Relaxed structures: Pm-3m SrTl(100) on Fm-3m ZrN(100)

5 cells of SrTl(100) on 8 of ZrN(100), with [02-1] along [001]; the film is strained by +1.6% and +1.6% in the plane and −1.4% along its normal. The learned potential PET-MAD placed the film on the substrate, for up to three pairs of terminations. DFT then relaxed up to 6 Å on each side of the interface, with the rest of the substrate held and the rest of the film rigid, and the same atoms of each slab alone.

The interface (48 N, 15 Sr, 15 Tl and 48 Zr atoms), relaxed in r2SCAN+rVV10:
126
Lattice="6.4773 6.4773 0 -6.4773 6.4773 0 0 0 38.4" pbc="T T F"
N -3.234 3.24 7.26
N 0.004 3.24 7.26
N -6.473 6.478 7.26
N -3.234 6.478 7.26
N 0.004 6.478 7.26
N 3.243 6.478 7.26
N -3.234 9.717 7.26
N 0.004 9.717 7.26
Zr -1.618 1.62 7.463
Zr 1.621 1.62 7.463
Zr -4.856 4.858 7.463
Zr -1.618 4.858 7.463
Zr 1.621 4.858 7.463
Zr 4.86 4.858 7.463
Zr -1.618 8.097 7.463
Zr 1.621 8.097 7.463
N -1.617 1.619 9.615
Zr -0.001 3.237 9.648
Zr 3.238 3.237 9.648
N -4.856 4.857 9.615
N -1.617 4.857 9.615
N 1.621 4.857 9.615
Zr -3.239 6.476 9.648
Zr 0 6.476 9.648
Zr 3.238 6.476 9.648
Zr 6.477 6.476 9.648
N -4.856 8.096 9.615
N -1.617 8.096 9.615
N 1.621 8.096 9.615
Zr -0.001 9.715 9.648
Zr 3.238 9.715 9.648
N -1.617 11.335 9.615
N 0 0 11.925
Zr -1.619 1.619 11.925
Zr 1.619 1.619 11.925
N -3.239 3.239 11.925
N 0 3.239 11.925
N 3.239 3.239 11.925
Zr -4.858 4.858 11.925
Zr -1.619 4.858 11.925
Zr 1.619 4.858 11.925
Zr 4.858 4.858 11.925
N -3.239 6.477 11.925
N 0 6.477 11.925
N 3.239 6.477 11.925
Zr -1.619 8.097 11.925
Zr 1.619 8.097 11.925
N 0 9.716 11.925
Zr 0 0 14.215
N -1.619 1.619 14.215
N 1.619 1.619 14.215
Zr -3.239 3.239 14.215
Zr 0 3.239 14.215
Zr 3.239 3.239 14.215
N -4.858 4.858 14.215
N -1.619 4.858 14.215
N 1.619 4.858 14.215
N 4.858 4.858 14.215
Zr -3.239 6.477 14.215
Zr 0 6.477 14.215
Zr 3.239 6.477 14.215
N -1.619 8.097 14.215
N 1.619 8.097 14.215
Zr 0 9.716 14.215
Zr 1.61 1.625 16.51
Zr -4.864 4.868 16.484
Zr -1.618 4.861 16.487
Zr 1.618 4.857 16.491
Zr 4.85 4.864 16.498
Zr -1.633 8.114 16.496
Zr 1.615 8.1 16.479
Zr 4.862 8.085 16.49
N -3.238 3.239 16.584
N -0.009 3.236 16.611
N 3.226 3.249 16.634
N -3.237 6.484 16.609
N -0.008 6.486 16.601
N 3.228 6.482 16.602
N 0 9.723 16.601
N -0.001 12.952 16.628
N 1.616 1.62 18.736
N -4.828 4.867 18.737
N -1.617 4.866 18.724
N 1.578 4.861 18.731
N 4.836 4.864 18.719
N -1.643 8.139 18.704
N 1.607 8.108 18.745
N 4.865 8.071 18.719
Zr -0.042 3.234 18.837
Zr -3.266 3.269 18.795
Zr -3.236 6.484 18.824
Zr 0.019 6.461 18.812
Zr 3.238 6.526 18.845
Zr -0.001 9.692 18.834
Zr 3.222 3.293 18.886
Zr -0.005 12.916 18.872
Tl -1.438 7.534 21.331
Tl 1.429 1.76 21.373
Tl -2.278 2.603 21.532
Tl -0.42 10.911 21.606
Tl 3.085 5.742 21.743
Sr 1.331 8.294 22.947
Sr 0.109 4.494 22.989
Sr -3.772 5.595 23.014
Sr 5.552 6.983 23.537
Sr -2.693 9.551 23.534
Tl -2.521 3.12 25.079
Tl 2.613 5.829 25.113
Tl -1.151 6.945 25.133
Tl 0.207 10.732 25.144
Tl 1.422 1.8 25.379
Sr 0.117 4.388 27.147
Sr -3.769 5.683 27.147
Sr 5.299 6.978 27.147
Sr 1.413 8.274 27.147
Sr -2.474 9.569 27.147
Tl 1.413 1.8 29.254
Tl -2.473 3.095 29.254
Tl 2.709 5.686 29.254
Tl -1.177 6.982 29.254
Tl 0.118 10.868 29.254
Sr 0.117 4.386 31.049
Sr -3.77 5.681 31.049
Sr 5.299 6.977 31.049
Sr 1.412 8.272 31.049
Sr -2.474 9.568 31.049

The strained slab of Pm-3m SrTl(100) alone (15 Sr and 15 Tl atoms), relaxed in r2SCAN+rVV10:
30
Lattice="6.4773 6.4773 0 -6.4773 6.4773 0 0 0 23.04" pbc="T T F"
Tl -2.225 2.993 6.573
Tl -1.605 7.414 6.691
Tl 1.5 2.135 6.834
Tl 2.998 5.492 6.822
Tl -0.328 10.644 6.787
Sr -3.87 5.651 8.593
Sr 1.414 8.281 8.579
Sr 0.03 4.548 8.695
Sr 5.331 7.034 8.739
Sr -2.559 9.606 9.021
Tl -2.544 3.14 10.596
Tl 2.639 5.813 10.65
Tl 0.147 10.895 10.642
Tl 1.321 1.813 10.663
Tl -1.209 6.996 10.653
Sr 0.07 4.436 12.613
Sr -3.817 5.732 12.613
Sr 5.252 7.027 12.613
Sr 1.365 8.323 12.613
Sr -2.521 9.618 12.613
Tl 1.366 1.849 14.72
Tl -2.52 3.144 14.72
Tl 2.662 5.735 14.72
Tl -1.225 7.03 14.72
Tl 0.071 10.917 14.72
Sr 0.07 4.435 16.516
Sr -3.817 5.73 16.516
Sr 5.251 7.026 16.516
Sr 1.365 8.321 16.516
Sr -2.521 9.617 16.516

The interface (48 N, 15 Sr, 15 Tl and 48 Zr atoms), relaxed in r2SCAN+rVV10:
126
Lattice="6.4773 6.4773 0 -6.4773 6.4773 0 0 0 38.4" pbc="T T F"
N -3.234 3.24 7.106
N 0.004 3.24 7.106
N -6.473 6.478 7.106
N -3.234 6.478 7.106
N 0.004 6.478 7.106
N 3.243 6.478 7.106
N -3.234 9.717 7.106
N 0.004 9.717 7.106
Zr -1.618 1.62 7.31
Zr 1.621 1.62 7.31
Zr -4.856 4.858 7.31
Zr -1.618 4.858 7.31
Zr 1.621 4.858 7.31
Zr 4.86 4.858 7.31
Zr -1.618 8.097 7.31
Zr 1.621 8.097 7.31
N -1.617 1.619 9.461
Zr -0.001 3.237 9.494
Zr 3.238 3.237 9.494
N -4.856 4.857 9.461
N -1.617 4.857 9.461
N 1.621 4.857 9.461
Zr -3.239 6.476 9.494
Zr 0 6.476 9.494
Zr 3.238 6.476 9.494
Zr 6.477 6.476 9.494
N -4.856 8.096 9.461
N -1.617 8.096 9.461
N 1.621 8.096 9.461
Zr -0.001 9.715 9.494
Zr 3.238 9.715 9.494
N -1.617 11.335 9.461
N 0 0 11.771
Zr -1.619 1.619 11.771
Zr 1.619 1.619 11.771
N -3.239 3.239 11.771
N 0 3.239 11.771
N 3.239 3.239 11.771
Zr -4.858 4.858 11.771
Zr -1.619 4.858 11.771
Zr 1.619 4.858 11.771
Zr 4.858 4.858 11.771
N -3.239 6.477 11.771
N 0 6.477 11.771
N 3.239 6.477 11.771
Zr -1.619 8.097 11.771
Zr 1.619 8.097 11.771
N 0 9.716 11.771
Zr 0 0 14.061
N -1.619 1.619 14.061
N 1.619 1.619 14.061
Zr -3.239 3.239 14.061
Zr 0 3.239 14.061
Zr 3.239 3.239 14.061
N -4.858 4.858 14.061
N -1.619 4.858 14.061
N 1.619 4.858 14.061
N 4.858 4.858 14.061
Zr -3.239 6.477 14.061
Zr 0 6.477 14.061
Zr 3.239 6.477 14.061
N -1.619 8.097 14.061
N 1.619 8.097 14.061
Zr 0 9.716 14.061
N -0.001 3.241 16.302
Zr -1.661 4.884 16.277
Zr 1.644 4.899 16.28
Zr -4.817 8.079 16.283
Zr -1.61 8.13 16.334
Zr 1.586 8.107 16.33
Zr 4.84 8.054 16.28
Zr -1.589 11.32 16.334
Zr 1.603 11.305 16.33
N 3.234 3.255 16.387
N -6.462 6.482 16.381
N -3.241 6.478 16.378
N -0.016 6.474 16.38
N 3.24 6.478 16.379
N 0 9.714 16.449
N 3.242 9.701 16.375
Zr -0.005 3.247 18.398
Zr 0.052 0.06 18.544
Zr -3.179 3.187 18.534
Zr -0.057 6.416 18.544
Zr -3.244 6.476 18.534
Zr 3.244 6.483 18.535
N -1.575 1.613 18.627
N 1.623 1.665 18.637
Zr 3.177 3.294 18.555
N -1.635 4.821 18.619
N 1.579 4.874 18.626
N -4.821 4.834 18.73
N 4.88 4.896 18.733
N -1.661 8.113 18.734
N 1.601 8.055 18.73
Zr 0.005 9.709 18.653
Sr -4.08 4.624 21.576
Sr 5.067 5.526 21.577
Sr 1.458 7.287 21.578
Sr -2.327 8.236 21.579
Sr 0.039 3.071 21.662
Tl 2.553 4.406 23.403
Tl -1.183 5.689 23.367
Tl 3.95 8.402 23.45
Tl -5.196 7.079 23.469
Tl 0.051 9.649 23.542
Sr -3.829 4.481 25.413
Sr 5.189 5.759 25.411
Sr 1.336 7.035 25.411
Sr -2.559 8.328 25.403
Sr 0.035 3.169 25.468
Tl 2.625 4.46 27.347
Tl -1.261 5.755 27.347
Tl -5.148 7.051 27.347
Tl 3.92 8.346 27.347
Tl 0.034 9.642 27.347
Sr 0.036 3.163 29.281
Sr -3.851 4.458 29.281
Sr 5.217 5.753 29.281
Sr 1.331 7.049 29.281
Sr -2.555 8.345 29.281
Tl 2.632 4.455 31.177
Tl -1.254 5.75 31.177
Tl -5.141 7.046 31.177
Tl 3.928 8.341 31.177
Tl 0.041 9.637 31.177

The strained slab of Pm-3m SrTl(100) alone (15 Sr and 15 Tl atoms), relaxed in r2SCAN+rVV10:
30
Lattice="6.4773 6.4773 0 -6.4773 6.4773 0 0 0 23.04" pbc="T T F"
Sr 0.027 3.186 6.767
Sr -3.86 4.485 6.775
Sr 5.207 5.776 6.775
Sr 1.324 7.075 6.774
Sr -2.562 8.367 6.776
Tl 2.614 4.481 8.571
Tl -1.264 5.774 8.571
Tl -5.158 7.076 8.572
Tl 3.917 8.371 8.57
Tl 0.028 9.665 8.576
Sr 0.027 3.186 10.634
Sr -3.859 4.483 10.634
Sr 5.207 5.777 10.634
Sr 1.324 7.073 10.634
Sr -2.564 8.367 10.634
Tl 2.618 4.482 12.606
Tl -1.269 5.777 12.606
Tl -5.155 7.073 12.606
Tl 3.913 8.368 12.606
Tl 0.027 9.664 12.606
Sr 0.028 3.184 14.54
Sr -3.858 4.48 14.54
Sr 5.21 5.775 14.54
Sr 1.323 7.071 14.54
Sr -2.563 8.366 14.54
Tl 2.625 4.476 16.436
Tl -1.262 5.772 16.436
Tl -5.148 7.067 16.436
Tl 3.92 8.363 16.436
Tl 0.034 9.658 16.436
